Relaxed structures: R32 Ni3Se2(10-11) on Fm-3m Cu(110)

3 cells of Ni3Se2(10-11) on 6 of Cu(110), with [1-10-1] along [1-1-2]; the film is strained by +4.4% and −1.7% in the plane and −1.0% along its normal. The learned potential PET-MAD placed the film on the substrate, for up to three pairs of terminations. DFT then relaxed up to 6 Å on each side of the interface, with the rest of the substrate held and the rest of the film rigid, and the same atoms of each slab alone.

The interface (60 Cu, 27 Ni and 18 Se atoms), relaxed in r2SCAN+rVV10:
105
Lattice="2.5239 3.5694 0 -10.0957 7.1388 0 0 0 38.4" pbc="T T F"
Cu -1.258 1.783 7.499
Cu -6.306 5.352 7.499
Cu -3.782 5.352 7.499
Cu -1.258 5.352 7.499
Cu -8.83 8.921 7.499
Cu -6.306 8.921 7.499
Cu -5.044 3.568 8.634
Cu -2.52 3.568 8.634
Cu 0.004 3.568 8.634
Cu -10.092 7.137 8.634
Cu -7.568 7.137 8.634
Cu -5.044 7.137 8.634
Cu -1.257 1.785 9.932
Cu -6.305 5.354 9.932
Cu -3.781 5.354 9.932
Cu -1.257 5.354 9.932
Cu -8.829 8.924 9.932
Cu -6.305 8.924 9.932
Cu 0.001 0 11.167
Cu -5.046 3.569 11.167
Cu -2.523 3.569 11.167
Cu 0.001 3.569 11.167
Cu -7.57 7.139 11.167
Cu -5.046 7.139 11.167
Cu -1.262 1.785 12.405
Cu 1.262 1.785 12.405
Cu -6.31 5.354 12.405
Cu -3.786 5.354 12.405
Cu -1.262 5.354 12.405
Cu -6.31 8.924 12.405
Cu -2.53 3.569 13.643
Cu -0.008 3.546 13.675
Cu -5.04 3.588 13.665
Cu 2.514 3.557 13.662
Cu -7.574 7.136 13.668
Cu -5.041 7.159 13.666
Cu -1.281 1.751 14.9
Cu -1.265 5.338 14.893
Cu -6.29 5.395 14.924
Cu -3.778 5.399 14.905
Cu -8.852 8.892 14.93
Cu -6.321 8.923 14.908
Cu -2.543 3.557 16.092
Cu -0.028 3.506 16.209
Cu 2.485 3.524 16.173
Cu -5.021 3.623 16.16
Cu -7.591 7.129 16.197
Cu -5.014 7.217 16.182
Cu -1.323 1.708 17.385
Cu -1.29 5.324 17.383
Cu -3.757 5.451 17.418
Cu -6.359 8.914 17.411
Cu -6.245 5.469 17.475
Cu -8.868 8.825 17.52
Cu -2.559 3.554 18.46
Cu -4.959 3.708 18.592
Cu 2.364 3.579 18.662
Cu -5.021 7.342 18.682
Cu -0.11 3.325 18.76
Cu -7.546 7.012 18.782
Ni -8.851 8.58 20.212
Ni -5.63 5.602 20.283
Se 0.017 4.994 20.448
Se -6.69 9.506 20.421
Se -3.497 6.753 20.59
Ni -1.921 3.656 20.696
Ni 1.72 3.69 21.326
Ni -5.123 8.169 21.412
Ni -1.652 5.929 21.71
Se 0.479 1.849 22.452
Ni -5.334 4.391 22.54
Se -6.369 6.466 22.477
Ni -8.654 6.84 22.483
Ni -1.833 2.058 22.632
Se -2.987 4.176 22.686
Se -0.006 4.627 24.595
Ni -5.512 5.857 24.611
Se -3.407 7.021 24.59
Ni -8.838 8.255 24.601
Se -6.743 9.437 24.553
Ni -2.096 3.461 24.68
Ni 1.687 3.478 25.665
Ni -1.678 5.857 25.665
Ni -5.043 8.237 25.665
Se 0.409 1.741 26.694
Ni -1.904 1.984 26.689
Se -2.956 4.12 26.694
Ni -5.269 4.364 26.689
Se -6.321 6.5 26.694
Ni -8.634 6.744 26.689
Ni -2.115 3.472 28.739
Se 0.038 4.547 28.706
Ni -5.481 5.851 28.739
Se -3.327 6.927 28.706
Ni -8.846 8.231 28.739
Se -6.692 9.306 28.706
Ni 1.778 3.381 29.827
Ni -1.587 5.76 29.827
Ni -4.953 8.14 29.827
Ni -1.676 1.959 30.629
Ni -5.042 4.339 30.629
Ni -8.407 6.718 30.629
Se 0.55 1.57 30.942
Se -2.815 3.949 30.942
Se -6.18 6.329 30.942

The strained slab of R32 Ni3Se2(10-11) alone (27 Ni and 18 Se atoms), relaxed in r2SCAN+rVV10:
45
Lattice="2.5239 3.5694 0 -10.0957 7.1388 0 0 0 24" pbc="T T F"
Se 0.028 4.852 6.712
Se -3.337 7.231 6.712
Se -6.703 9.611 6.713
Ni -1.957 3.595 7.005
Ni -5.323 5.974 7.005
Ni -8.688 8.354 7.005
Ni 1.695 3.607 7.847
Ni -1.67 5.986 7.847
Ni -5.035 8.366 7.847
Se 0.391 1.847 8.935
Ni -1.932 2.051 8.917
Se -2.974 4.227 8.935
Ni -5.297 4.43 8.916
Se -6.34 6.606 8.935
Ni -8.662 6.81 8.916
Se -0.026 4.667 10.939
Se -3.392 7.047 10.939
Se -6.757 9.427 10.939
Ni -2.125 3.495 10.987
Ni -5.49 5.875 10.987
Ni -8.855 8.254 10.987
Ni 1.681 3.501 12.023
Ni -1.684 5.88 12.023
Ni -5.049 8.26 12.023
Ni -1.91 2.007 13.047
Ni -5.275 4.387 13.047
Ni -8.64 6.767 13.047
Se 0.403 1.764 13.052
Se -2.962 4.143 13.052
Se -6.327 6.523 13.052
Ni -2.121 3.495 15.097
Se 0.032 4.57 15.065
Ni -5.487 5.874 15.097
Se -3.333 6.95 15.065
Ni -8.852 8.254 15.097
Se -6.698 9.329 15.065
Ni 1.772 3.404 16.185
Ni -1.593 5.783 16.185
Ni -4.959 8.163 16.185
Ni -1.682 1.982 16.987
Ni -5.048 4.362 16.987
Ni -8.413 6.741 16.987
Se 0.544 1.593 17.3
Se -2.821 3.972 17.3
Se -6.186 6.352 17.3
